Relaxed point defects in Mg2OTe (P4/nmm)

Each is one defect in a periodic cell, named by the atoms that it adds and removes. Nearby atoms may have rearranged, and its site needn't be the most stable one. Unless it was free, the lattice is the bulk crystal's, which may come from another functional.

O in place of one Mg atom (Mg31O17Te16, charge -2), loosely relaxed in r2SCAN:
64
Lattice="-8.1195 -8.1195 0 8.1195 -8.1195 0 0 -8.1195 8.5305" pbc="T T T"
Mg -1.003 -11.166 0.014
Mg 3.074 -11.134 0.004
Mg -3.036 -9.128 0.037
O 1.148 -15.104 0.074
Mg -3.012 -13.202 0.144
Mg -5.086 -11.124 0.127
Mg 1.045 -9.115 0.139
Mg -0.997 -7.073 0.115
Mg -3.016 -5.044 0.059
Mg -0.869 -15.212 0.329
Mg -7.091 -8.971 0.394
O 5.115 -11.114 0.515
O 1.021 -11.162 0.581
O -3.019 -11.142 0.552
O -3.042 -7.107 0.575
O 1.053 -7.064 0.603
O 5.062 -7.143 0.613
O 0.975 -3.05 0.619
O -0.188 -16.355 1.798
Mg 5.006 -11.221 2.535
Mg 0.986 -11.276 2.635
Mg -3.016 -11.14 2.642
Mg -3.163 -7.147 2.629
Mg 1.054 -7.065 2.632
Mg -3.113 -15.279 2.663
Mg -7.147 -11.273 2.673
Te -5.048 -13.179 2.815
Te -1.066 -13.246 2.839
Te 3.039 -13.213 2.803
Te -5.138 -9.192 2.841
Te 2.992 -9.176 2.813
Te -0.998 -9.121 2.828
Te -1.069 -5.144 2.803
Te -1.097 -17.403 3.154
Te 1.055 -7.069 5.477
Te 5.193 -11.064 5.609
Te -3.098 -15.236 5.748
Te 5.044 -15.233 5.713
Te 0.998 -11.183 5.71
Te -2.994 -11.103 5.692
Te 0.997 -19.338 5.775
Te 1.062 -15.164 5.797
Mg 2.986 -17.27 5.876
Mg -1.043 -13.236 5.878
Mg -5.012 -13.131 5.903
Mg 3.105 -13.123 5.884
Mg -0.917 -9.031 5.943
Mg -0.913 -17.14 6.04
Mg 7.089 -13.268 5.981
Mg 2.982 -9.161 5.969
O -4.977 -13.107 7.937
O -1.026 -9.136 7.932
O -1.041 -21.298 8.008
O -5.037 -17.28 7.995
O 3.037 -17.254 7.953
O -0.984 -17.221 8.043
O -1.024 -13.19 7.954
O 3.098 -13.13 7.969
Mg 5.109 -17.214 8.393
Mg -5.041 -15.182 8.41
Mg 3.053 -15.207 8.428
Mg 1.026 -13.178 8.445
Mg -0.979 -11.12 8.387
Mg 1.074 -21.291 8.482

O in place of one Mg atom (Mg31O17Te16, charge -4), loosely relaxed in r2SCAN:
64
Lattice="-8.1195 -8.1195 0 8.1195 -8.1195 0 0 -8.1195 8.5305" pbc="T T T"
Mg 1.024 -9.129 0.01
Mg 5.066 -9.131 0.008
Mg -6.466 -8.501 0.003
Mg -3.71 -8.489 0.013
O -5.091 -7.119 0.007
Mg -3.719 -5.747 0.002
Mg 1.02 -5.078 0.017
Mg 5.072 -5.079 0.008
Mg -5.072 -11.261 0.19
Mg 3.045 -11.078 0.18
O 1.062 -7.105 0.546
O 5.03 -7.105 0.545
O -3.027 -11.328 0.657
O 1.007 -10.999 0.656
O 5.087 -10.998 0.656
O 1.004 -3.201 0.657
O 0.514 -15.234 0.792
O -2.56 -7.11 0.793
Mg -3.014 -15.223 2.584
Mg 0.978 -11.207 2.618
Mg 5.118 -11.204 2.618
Mg -7.149 -11.119 2.621
Mg -2.997 -11.124 2.62
Mg 0.99 -7.105 2.586
Mg 0.87 -15.225 2.696
Te 3.049 -13.209 2.731
Te -5.067 -9.123 2.744
Mg -2.897 -7.104 2.702
Te -5.071 -13.23 2.869
Te -1.071 -13.188 2.95
Te -0.945 -9.137 2.944
Te 3.055 -9.091 2.868
Te -0.931 -5.067 2.938
Te -1.082 -17.261 2.953
Te 0.996 -19.229 5.585
Te 0.988 -11.235 5.579
Te 5.081 -11.23 5.575
Te -3.04 -11.095 5.581
Te 1.059 -15.219 5.66
Te 5.016 -15.231 5.669
Te -3.072 -15.223 5.796
Mg -5.079 -13.045 5.824
Mg 3.043 -9.284 5.83
Te 1.02 -7.103 5.802
Mg -1.052 -17.288 5.914
Mg 3.041 -17.302 5.942
Mg -1.05 -13.161 5.913
Mg 7.136 -13.157 5.908
Mg 3.039 -13.147 5.946
Mg -0.985 -9.175 5.907
O -5.079 -17.751 7.735
O -5.085 -12.715 7.733
O -1.182 -21.303 7.872
O -0.842 -17.265 7.875
O -0.842 -13.184 7.875
O -1.188 -9.15 7.87
O 3.045 -17.218 7.982
O 3.044 -13.228 7.987
Mg -0.921 -15.225 8.348
Mg 7.002 -15.228 8.337
Mg 1.655 -21.982 8.517
Mg -1.01 -19.283 8.524
Mg 3.045 -15.223 8.501
Mg -1.02 -11.168 8.523

O in place of one Mg atom (Mg31O17Te16, charge +1, atomic moments summing to 0.6 μB), relaxed in r2SCAN:
64
Lattice="-8.1195 -8.1195 0 8.1195 -8.1195 0 0 -8.1195 8.5305" pbc="T T T"
Mg -0.962 -15.159 0.091
Mg -3.053 -9.108 0.09
Mg 5.105 -9.126 0.131
Mg -1.036 -7.088 0.064
Mg 1.005 -13.196 0.218
Mg 3.049 -11.18 0.201
O 1.027 -15.184 0.296
Mg -7.108 -9.063 0.306
O 5.146 -11.183 0.533
O -3.098 -7.045 0.537
O 5.057 -7.041 0.512
O 0.989 -3.093 0.504
O -3.07 -11.15 0.569
O 0.977 -11.1 0.592
O 1.046 -7.114 0.559
O 0.976 -17.365 2.403
Mg -7.188 -11.235 2.539
Mg -3.095 -6.86 2.535
Mg -3.084 -14.979 2.554
Mg -2.873 -11.304 2.599
Mg 5.132 -11.316 2.57
Mg 0.929 -11.102 2.642
Mg 1.088 -7.108 2.608
Te -0.891 -13.266 2.788
Te 2.975 -13.081 2.8
Te -5.101 -13.033 2.835
Te -1.142 -9.054 2.781
Te -0.954 -5.106 2.841
Te 3.247 -9.087 2.918
Te -1.142 -17.133 3.046
Te -5.303 -8.711 3.325
Te 1.045 -7.125 5.516
Te 4.962 -15.283 5.563
Te 0.982 -11.111 5.649
Te 0.929 -19.23 5.662
Te 1.05 -15.288 5.673
Te -3.098 -15.178 5.706
Te -2.985 -11.168 5.677
Te 5.082 -11.181 5.737
Mg -0.98 -13.246 5.821
Mg 2.993 -13.157 5.831
Mg 7.164 -13.228 5.909
Mg -5.172 -13.101 5.923
Mg -1.086 -17.201 5.975
Mg 3.029 -9.135 6.024
Mg -1.003 -9.046 6.001
Mg 3.068 -17.429 6.085
O -1.035 -21.299 7.935
O -0.98 -13.237 7.9
O 3.018 -13.198 7.903
O -1.045 -17.211 7.984
O -5.102 -13.115 7.951
O -5.071 -17.26 8.105
O 3.072 -17.294 8.067
O -1.025 -9.087 8.063
Mg -3.047 -13.17 8.324
Mg -0.986 -11.166 8.329
Mg -5.136 -15.161 8.448
Mg 3.056 -15.225 8.415
Mg 5.066 -13.154 8.425
Mg -1.028 -19.271 8.45
Mg 1.001 -17.247 8.504
Mg 1.014 -13.211 8.521
Mg 3.016 -11.18 8.455

O in place of one Mg atom (Mg31O17Te16, charge -3, atomic moments summing to 0.6 μB), loosely relaxed in r2SCAN:
64
Lattice="-8.1195 -8.1195 0 8.1195 -8.1195 0 0 -8.1195 8.5305" pbc="T T T"
Mg -5.086 -11.148 0.026
Mg 1.019 -9.132 0.034
Mg 3.034 -7.107 0.005
O -6.91 -6.941 0.002
Mg -3.031 -13.212 0.054
Mg -1.024 -11.189 0.081
Mg 3.108 -11.109 0.064
Mg -3.054 -9.147 0.136
Mg 1.008 -5.069 0.052
Mg -2.985 -5.004 0.094
Mg -0.824 -15.201 0.266
Mg -7.032 -8.929 0.379
O 5.143 -11.088 0.541
O -3.047 -11.178 0.603
O 1.031 -11.142 0.58
O -3.015 -7.087 0.57
O 1.008 -7.111 0.61
O 5.064 -7.116 0.583
O 1.008 -3.032 0.596
O -0.167 -16.345 1.672
Mg -2.983 -15.282 2.63
Mg 1.007 -11.233 2.638
Mg 5.044 -11.194 2.594
Mg -3.12 -7.107 2.627
Mg 1.011 -7.112 2.638
Mg -3.055 -11.186 2.666
Mg -7.152 -11.139 2.652
Te -5.068 -13.192 2.838
Te 3.051 -13.164 2.769
Te -5.083 -9.178 2.848
Te -1.023 -9.158 2.814
Te 3.03 -9.168 2.827
Te -1.029 -5.091 2.809
Te -1.032 -13.197 2.85
Te -1.162 -17.427 3.177
Te 1.049 -7.081 5.459
Te 5.034 -15.233 5.686
Te 1.008 -11.177 5.689
Te -3.03 -11.124 5.672
Te 1.016 -19.339 5.778
Te -3.112 -15.214 5.758
Te 1.002 -15.233 5.818
Te 5.027 -11.207 5.8
Mg 3.005 -17.259 5.882
Mg -1.023 -13.216 5.884
Mg 3.013 -13.217 5.936
Mg -5.026 -13.129 5.899
Mg -0.952 -9.058 5.882
Mg -1.031 -17.262 6.007
Mg 7.098 -13.25 5.981
Mg 2.999 -9.15 5.974
O -1.049 -9.141 7.846
O -4.941 -13.066 7.934
O -1.019 -21.298 8.013
O -5.028 -17.261 8.006
O -1.03 -17.269 8.031
O 3.053 -17.245 7.961
O -1.006 -13.169 7.962
O 3.025 -13.201 8.013
Mg 5.138 -17.192 8.414
Mg -4.99 -15.145 8.376
Mg -0.951 -11.077 8.404
Mg 1.108 -21.259 8.478
Mg -1.01 -15.214 8.522

Te in place of one Mg atom (Mg31O16Te17, charge +2), loosely relaxed in r2SCAN:
64
Lattice="-8.1195 -8.1195 0 8.1195 -8.1195 0 0 -8.1195 8.5305" pbc="T T T"
Mg 3.06 -7.104 0.036
Mg 1.016 -9.145 0.052
Mg -1.03 -7.105 0.059
Mg 1.016 -5.063 0.052
O 1.008 -15.223 0.471
O 1.019 -7.104 0.541
O -3.048 -11.156 0.561
O 1.013 -11.177 0.57
O 5.071 -11.171 0.561
O -3.069 -7.104 0.568
O 5.095 -7.104 0.574
O 1.013 -3.03 0.569
Mg -3.067 -15.226 2.62
Mg -7.101 -11.191 2.618
Mg -3.049 -11.15 2.595
Mg 5.074 -11.168 2.595
Mg 1.02 -11.131 2.619
Mg -3.026 -7.107 2.618
Mg 1.028 -7.104 2.618
Te 1.001 -15.232 2.816
Te -5.056 -13.19 2.842
Te -1.016 -9.141 2.835
Te 3.056 -9.14 2.841
Te -1.024 -5.074 2.834
Te -1.03 -17.278 2.908
Te -1.026 -13.169 2.908
Te 3.058 -13.172 2.9
Te -5.064 -9.145 2.901
Te 1.009 -19.284 5.713
Te -3.046 -15.223 5.711
Te 5.071 -15.222 5.714
Te -3.043 -11.167 5.671
Te 1.011 -11.168 5.707
Te 5.071 -11.162 5.669
Te 1.008 -7.102 5.713
Te 1.018 -15.217 5.757
Mg 3.069 -17.283 5.948
Mg -5.067 -13.18 5.886
Mg 3.07 -13.164 5.949
Mg 7.084 -13.177 5.886
Mg -1.034 -9.151 5.885
Mg 3.053 -9.149 5.886
Mg -1.041 -17.274 5.951
Mg -1.042 -13.174 5.953
O -1.033 -21.297 7.962
O -5.069 -17.265 7.961
O 3.04 -17.25 7.984
O -1.012 -17.245 7.983
O -5.069 -13.183 7.961
O -1.012 -13.203 7.985
O 3.04 -13.197 7.984
O -1.033 -9.149 7.961
Mg 1.01 -21.285 8.407
Mg -5.057 -15.224 8.392
Mg 7.073 -15.224 8.376
Mg 1.01 -9.161 8.408
Mg -1.015 -19.274 8.498
Mg 3.038 -19.282 8.505
Mg 5.07 -17.254 8.523
Mg -3.044 -17.247 8.508
Mg -3.045 -13.2 8.509
Mg 5.07 -13.193 8.524
Mg -1.015 -11.172 8.499
Mg 3.039 -11.166 8.506

Te in place of one Mg atom (Mg31O16Te17, charge +1, atomic moments summing to 0.7 μB), loosely relaxed in r2SCAN:
64
Lattice="-8.1195 -8.1195 0 8.1195 -8.1195 0 0 -8.1195 8.5305" pbc="T T T"
Mg -1.016 -11.165 0.013
Mg -3.048 -9.136 0.011
Mg 1.012 -9.13 0.044
Mg -1.019 -7.104 0.016
Mg -3.046 -5.071 0.001
Mg -1.015 -3.042 0.01
O 1.022 -15.222 0.096
Mg 3.04 -7.104 0.062
Mg 1.012 -5.078 0.052
O -3.055 -11.167 0.574
O 1.023 -11.181 0.567
O 5.065 -11.162 0.575
O -3.063 -7.102 0.564
O 5.107 -7.102 0.571
O 1.022 -3.023 0.568
O 1.006 -7.106 0.651
Mg -3.045 -15.221 2.614
Mg -7.084 -11.177 2.613
Mg -3.071 -11.161 2.607
Mg 5.045 -11.174 2.609
Mg 1.036 -11.145 2.613
Mg -3.027 -7.101 2.61
Mg 1 -7.108 2.67
Te 0.983 -15.228 2.808
Te -5.048 -13.185 2.833
Te -1.042 -9.168 2.827
Te 3.075 -9.142 2.834
Te -1.039 -5.042 2.825
Te -1.02 -13.169 2.949
Te 3.046 -13.194 2.925
Te -5.076 -9.125 2.931
Te -1.031 -17.291 2.951
Te 1.005 -7.101 5.542
Te 1.02 -19.283 5.718
Te -3.038 -15.222 5.72
Te 5.087 -15.222 5.725
Te -3.053 -11.162 5.687
Te 1.02 -11.161 5.718
Te 5.062 -11.174 5.685
Mg -5.063 -13.186 5.868
Mg 7.091 -13.167 5.877
Mg -1.032 -9.159 5.878
Mg 3.06 -9.141 5.87
Mg -1.034 -17.281 5.973
Mg 3.05 -17.244 5.962
Te 0.995 -15.226 5.994
Mg -1.027 -13.169 5.972
Mg 3.043 -13.205 5.961
O -5.049 -17.274 7.943
O -5.049 -13.171 7.941
O -1.036 -21.283 7.953
O -1.031 -17.272 8.008
O 3.05 -17.252 8.004
O -1.027 -13.175 8.008
O 3.047 -13.195 8.004
O -1.038 -9.161 7.954
Mg -5.064 -15.222 8.349
Mg 7.102 -15.222 8.337
Mg 1.021 -21.304 8.368
Mg 1.02 -9.14 8.365
Mg 3.044 -19.279 8.49
Mg 5.075 -17.249 8.528
Mg 5.074 -13.197 8.516
Mg 3.043 -11.167 8.488

Mg in place of one O atom (Mg33O15Te16, charge +2), loosely relaxed in r2SCAN:
64
Lattice="-8.1195 -8.1195 0 8.1195 -8.1195 0 0 -8.1195 8.5305" pbc="T T T"
Mg -3.051 -13.177 0.044
Mg -5.056 -11.173 0.022
Mg -1.038 -11.162 0.045
Mg 3.063 -11.156 0.02
Mg 5.066 -9.152 0.044
Mg -1.039 -3.05 0.048
Mg -3.042 -9.156 0.055
Mg 1.012 -9.137 0.113
Mg -1.023 -7.105 0.1
Mg 3.044 -7.105 0.101
Mg -3.041 -5.052 0.055
Mg 1.012 -5.072 0.113
O 1.018 -11.172 0.502
O -3.053 -7.104 0.509
O 5.079 -7.105 0.498
O 1.018 -3.037 0.501
O -3.05 -11.167 0.617
O 5.068 -11.161 0.618
O 1.013 -7.104 0.729
Mg 1.071 -15.234 1.343
Mg -3.005 -15.225 2.554
Mg 1.021 -11.204 2.556
Mg -7.1 -11.123 2.556
Mg -3.084 -7.104 2.564
Mg -3.053 -11.164 2.672
Mg 5.064 -11.164 2.673
Mg 1.008 -7.105 2.731
Te -0.919 -17.152 2.798
Te -0.92 -13.297 2.794
Te 2.939 -13.301 2.842
Te -5.06 -13.187 2.816
Te -1.034 -9.156 2.806
Te 3.059 -9.144 2.812
Te -5.184 -9.026 2.845
Te -1.033 -5.056 2.807
Mg 0.956 -15.214 3.815
Te 1.007 -19.257 5.633
Te -3.014 -15.221 5.643
Te 5.055 -15.221 5.632
Te -3.053 -11.172 5.611
Te 1.008 -11.192 5.632
Te 5.066 -11.155 5.609
Te 1.005 -7.104 5.687
Mg -5.014 -13.126 5.753
Mg 7.024 -13.12 5.756
Mg -1.097 -9.209 5.756
Mg 3.109 -9.204 5.751
Mg -1.061 -17.299 5.999
Mg 3.08 -17.288 5.98
Mg 3.08 -13.16 5.982
Mg -1.061 -13.149 5.997
Te 1.009 -15.223 6.324
O -1.085 -21.246 7.824
O -5.011 -17.32 7.825
O -5.011 -13.13 7.827
O -1.087 -9.205 7.824
Mg 1.011 -21.117 8.022
O -1.049 -17.287 8.027
O 3.068 -17.278 8.015
Mg -4.864 -15.225 7.997
Mg 6.911 -15.226 8.027
O -1.048 -13.162 8.025
O 3.07 -13.17 8.016
Mg 1.01 -9.336 8.012

Mg in place of one O atom (Mg33O15Te16, charge +4), loosely relaxed in r2SCAN:
64
Lattice="-8.1195 -8.1195 0 8.1195 -8.1195 0 0 -8.1195 8.5305" pbc="T T T"
Mg -1.006 -11.128 0.006
Mg 3.041 -7.105 0.019
Mg -1.006 -3.09 0.01
Mg -3.025 -13.228 0.14
Mg -5.015 -11.198 0.13
Mg 3.106 -11.128 0.131
Mg -2.994 -9.17 0.081
Mg 5.097 -9.1 0.135
Mg -2.995 -5.041 0.081
O 1.011 -11.16 0.511
O -2.987 -7.106 0.479
O 1.01 -3.049 0.51
O -2.97 -11.214 0.627
O 5.15 -11.114 0.627
O 1.061 -7.106 0.573
O 5.002 -7.104 0.738
Mg -1.124 -15.224 1.145
Mg 1.001 -11.236 2.547
Mg -7.118 -11.092 2.548
Mg -3.1 -7.105 2.489
Te -0.977 -9.114 2.597
Mg 1.093 -7.106 2.564
Te -0.973 -5.097 2.601
Te 3.034 -13.2 2.714
Mg -3.007 -11.166 2.688
Mg 5.112 -11.16 2.688
Te -5.088 -9.131 2.712
Mg -3.344 -15.225 2.841
Te -5.12 -13.104 2.9
Te 2.999 -9.225 2.899
Te -0.979 -17.226 3.031
Te -0.979 -13.222 3.032
Mg 1.199 -15.225 3.288
Mg 7.162 -13.053 5.271
Mg -0.954 -9.274 5.268
Te 5.034 -15.22 5.455
Te 1.021 -19.286 5.728
Te -3.063 -15.225 5.688
Te 1.022 -11.163 5.727
Mg -4.922 -13.031 5.817
Te 5.167 -11.258 5.76
Te -2.954 -11.07 5.761
Mg 3.195 -9.298 5.817
Te 1.145 -7.102 5.792
Mg -1.022 -17.237 5.949
Mg -1.022 -13.212 5.946
Mg 3.084 -17.301 5.986
Te 1.094 -15.222 5.981
Mg 3.085 -13.145 5.988
Mg 6.994 -15.221 7.205
O -5.008 -17.291 7.882
O -5.007 -13.157 7.881
O -1.013 -17.255 7.953
O 3.102 -17.258 8.024
Mg -4.738 -15.224 8.028
O -1.014 -13.196 7.951
O 3.101 -13.19 8.027
Mg 1.066 -21.088 8.123
Mg 1.065 -9.359 8.123
O -0.912 -21.69 8.262
O 7.209 -16.87 8.264
Mg 1.036 -17.25 8.517
Mg -0.98 -15.225 8.502
Mg 1.036 -13.2 8.517

Mg in place of one O atom (Mg33O15Te16, charge -2), loosely relaxed in r2SCAN:
64
Lattice="-8.1195 -8.1195 0 8.1195 -8.1195 0 0 -8.1195 8.5305" pbc="T T T"
Mg -0.874 -7.106 0.015
Mg -1.178 -10.891 0.248
Mg -1.181 -3.3 0.236
Mg -3.288 -12.942 0.275
Mg 4.81 -9.399 0.264
Mg 0.374 -13.07 0.429
O 1.142 -7.099 0.419
Mg 0.416 -1.135 0.398
Mg -4.906 -7.123 0.468
O 4.911 -11.466 0.61
O 0.992 -11.152 0.641
O -3.202 -10.86 0.625
O -2.869 -7.108 0.599
O 4.871 -7.102 0.59
O 0.997 -3.057 0.631
Mg 1.21 -7.098 2.374
Mg 0.999 -15.219 2.476
Mg -3.058 -15.227 2.602
Te -4.957 -13.114 2.701
Mg 5.031 -11.362 2.658
Mg -7.009 -11.187 2.701
Mg 1.112 -11.142 2.71
Mg -3.087 -10.961 2.667
Te 3.164 -9.205 2.699
Mg -2.845 -7.103 2.667
Te -0.887 -5.076 2.737
Te -0.896 -9.143 2.752
Te -1.005 -17.293 2.893
Te 3.072 -13.279 2.912
Te -1.028 -13.151 2.908
Te -5.05 -9.05 2.925
Te 1.207 -7.112 5.041
Te -2.877 -15.23 5.59
Te -2.967 -11.217 5.618
Te 5.149 -11.094 5.608
Te 1.109 -19.369 5.684
Te 1.124 -15.223 5.67
Te 5.166 -15.215 5.681
Te 1.115 -11.093 5.691
Mg -0.868 -17.279 5.867
Mg 3.15 -17.348 5.867
Mg -4.997 -13.316 5.852
Mg -0.879 -13.163 5.876
Mg 3.155 -13.094 5.866
Mg 3.111 -9.02 5.861
Mg -0.924 -21.301 6.319
Mg -0.908 -9.15 6.3
Mg -7.09 -15.194 7.609
O -4.883 -17.037 7.842
O -4.889 -13.437 7.836
O 3.031 -17.341 7.877
O -0.934 -17.199 7.902
O -0.94 -13.246 7.91
O 3.042 -13.093 7.883
O -1.452 -20.86 8.184
Mg 3.082 -15.221 8.185
O -1.456 -9.554 8.186
Mg -2.979 -17.103 8.271
Mg 6.607 -15.27 8.275
Mg -2.986 -13.351 8.277
Mg 2.926 -19.656 8.464
Mg -5.172 -18.94 8.465
Mg 1.105 -17.318 8.485
Mg 1.104 -13.126 8.469

Mg in place of one O atom (Mg33O15Te16, charge -4), relaxed in r2SCAN:
64
Lattice="-8.1195 -8.1195 0 8.1195 -8.1195 0 0 -8.1195 8.5305" pbc="T T T"
Mg -5.03 -11.213 0.137
Mg 3.088 -11.116 0.138
Mg -2.993 -9.16 0.14
Mg -2.994 -5.049 0.139
Mg -3.125 -13.125 0.23
Mg 0.979 -13.065 0.18
Mg -1.065 -11.074 0.241
Mg -7.137 -9.264 0.18
Mg 4.992 -9.203 0.232
Mg -4.976 -7.105 0.192
Mg 6.945 -7.107 0.153
Mg -1.066 -3.135 0.242
O 1.02 -7.105 0.251
O 1.02 -11.075 0.581
O -2.948 -7.105 0.563
O 4.99 -7.104 0.6
O 1.021 -3.134 0.581
O 5.066 -11.216 0.707
O -3.051 -11.113 0.707
Mg 0.993 -7.105 2.17
Mg 0.964 -15.226 2.423
Te -5.017 -13.153 2.581
Te 3.103 -9.175 2.586
Mg -2.954 -7.104 2.644
Mg -3.083 -15.223 2.681
Mg -7.07 -11.223 2.664
Mg 5.058 -11.211 2.75
Mg -3.061 -11.118 2.75
Mg 1.05 -11.106 2.664
Te -1.006 -9.152 2.701
Te -1.008 -5.056 2.7
Te -1.024 -17.313 2.928
Te 3.054 -13.239 2.886
Te -1.025 -13.137 2.925
Te -5.065 -9.093 2.886
Te 1.231 -7.098 4.72
Te 1.042 -19.31 5.626
Te -3.057 -15.229 5.618
Te 0.98 -15.226 5.615
Te 1.043 -11.132 5.627
Te 5.104 -15.228 5.664
Te -3.081 -11.184 5.674
Te 5.047 -11.14 5.676
Mg -1.067 -17.344 5.846
Mg 3.113 -17.294 5.826
Mg 3.112 -13.154 5.825
Mg -1.067 -13.103 5.846
Mg -5.231 -13.358 6.235
Mg 2.886 -8.969 6.234
Mg 7.231 -13.316 6.305
Mg -0.889 -9.013 6.305
Mg -7.163 -15.226 7.244
O -1.028 -17.272 7.888
O 3.059 -17.269 7.856
O -1.027 -13.175 7.887
O 3.059 -13.178 7.855
O -4.876 -17.454 8.14
O -4.877 -12.995 8.142
O -1.271 -21.047 8.194
Mg -1.033 -15.223 8.232
O -1.273 -9.4 8.194
Mg 1.026 -17.282 8.274
Mg 3.09 -15.223 8.26
Mg 1.026 -13.165 8.276

Mg in place of one O atom (Mg33O15Te16, charge +3, atomic moments summing to 0.3 μB), loosely relaxed in r2SCAN:
64
Lattice="-8.1195 -8.1195 0 8.1195 -8.1195 0 0 -8.1195 8.5305" pbc="T T T"
Mg 1.028 -9.148 0.006
Mg 1.028 -5.061 0.004
Mg -3.031 -13.236 0.106
Mg -5.022 -11.186 0.093
Mg 3.097 -11.142 0.091
Mg -2.976 -9.175 0.067
Mg 5.087 -9.092 0.102
Mg -2.977 -5.034 0.068
O 1.009 -11.19 0.535
O -2.987 -7.105 0.513
O 1.008 -3.019 0.535
O -2.963 -11.221 0.587
O 5.156 -11.107 0.586
O 1.056 -7.104 0.559
O 5.016 -7.105 0.731
Mg -1.072 -15.226 1.132
Mg -3.086 -7.105 2.525
Mg -2.979 -11.187 2.64
Mg 0.996 -11.222 2.574
Mg -7.124 -11.108 2.574
Mg 5.141 -11.14 2.639
Te -0.977 -9.121 2.618
Mg 1.087 -7.105 2.568
Te -0.979 -5.09 2.621
Mg -3.319 -15.225 2.837
Te 3.088 -13.146 2.793
Te -5.035 -9.182 2.793
Te -5.108 -13.105 2.886
Te 3.012 -9.224 2.883
Te -0.988 -17.231 3.018
Te -0.988 -13.219 3.013
Mg 1.24 -15.223 3.091
Mg 7.148 -13.04 5.32
Mg -0.969 -9.285 5.315
Te 5.043 -15.223 5.503
Te -3.083 -15.225 5.718
Te 5.146 -11.211 5.748
Te -2.972 -11.116 5.745
Te 1.124 -7.103 5.658
Te 1.016 -19.289 5.757
Te 1.015 -11.158 5.756
Mg -1.006 -17.211 5.935
Te 1.102 -15.222 5.861
Mg -1.005 -13.237 5.933
Mg -4.98 -13.068 5.869
Mg 3.139 -9.261 5.869
Mg 3.068 -17.311 5.956
Mg 3.069 -13.137 5.958
Mg 7.07 -15.223 7.201
O -5.007 -17.289 7.927
O -0.996 -17.254 7.946
O -5.006 -13.159 7.927
O -0.997 -13.195 7.945
O 3.085 -17.259 8.002
O 3.086 -13.188 8.004
O -0.968 -21.62 8.182
Mg -4.82 -15.224 8.191
O -0.968 -8.827 8.182
Mg 1.08 -21.236 8.387
Mg -0.994 -19.312 8.403
Mg -0.995 -11.138 8.404
Mg 1.079 -9.212 8.386
Mg -0.976 -15.224 8.503
Mg 3.033 -15.224 8.525

Mg in place of one O atom (Mg33O15Te16, charge +1, atomic moments summing to 0.3 μB), loosely relaxed in r2SCAN:
64
Lattice="-8.1195 -8.1195 0 8.1195 -8.1195 0 0 -8.1195 8.5305" pbc="T T T"
Mg -0.982 -7.106 0.006
Mg -1.005 -11.185 0.116
Mg -3.025 -9.158 0.094
Mg 1.043 -9.136 0.085
Mg -3.022 -5.052 0.093
Mg 1.043 -5.075 0.086
Mg -1.004 -3.024 0.105
O 5.078 -7.104 0.414
O -3.07 -11.178 0.531
O 1.081 -11.171 0.493
O 5.052 -11.151 0.53
O -3.007 -7.105 0.517
O 1.081 -3.039 0.492
O 1.032 -7.106 0.637
Mg 1.255 -15.216 1.98
Mg -3.115 -15.225 2.411
Mg 1.116 -11.196 2.548
Mg -7.003 -11.135 2.547
Te -1.066 -17.392 2.632
Te -1.068 -13.058 2.632
Mg 4.983 -11.188 2.594
Mg -3.142 -11.139 2.594
Mg -3.018 -7.106 2.586
Mg 0.986 -7.106 2.664
Te -5.068 -13.233 2.823
Te -0.987 -9.176 2.811
Te -5.069 -9.098 2.849
Te 3.055 -9.098 2.825
Te -0.989 -5.034 2.813
Te 3.057 -13.225 2.85
Mg -0.604 -15.229 4.024
Te 1.058 -19.274 5.625
Te 5.126 -15.227 5.627
Te 1.059 -11.169 5.624
Te -2.908 -15.229 5.667
Te -3.065 -11.153 5.654
Te 5.052 -11.17 5.655
Mg -5.005 -13.171 5.788
Mg 7.096 -13.133 5.798
Mg -1.018 -9.194 5.799
Mg 3.108 -9.156 5.79
Te 1.049 -7.105 5.756
Mg 3.076 -17.235 5.862
Mg 3.075 -13.216 5.862
Mg -1.012 -17.448 6.076
Te 1.045 -15.228 6.05
Mg -1.011 -13.005 6.073
O -4.993 -17.268 7.847
O -4.99 -13.179 7.845
O -1.019 -21.265 7.853
O 3.057 -17.243 7.931
O 3.056 -13.208 7.93
O -1.016 -9.181 7.852
O -1.007 -17.307 8.054
O -1.006 -13.142 8.053
Mg 1.052 -21.224 8.233
Mg -4.937 -15.223 8.241
Mg 7.055 -15.222 8.263
Mg 1.053 -9.218 8.254
Mg 3.084 -19.273 8.388
Mg 5.084 -17.27 8.417
Mg 5.081 -13.178 8.417
Mg 3.082 -11.176 8.379
Mg 3.043 -15.225 8.504
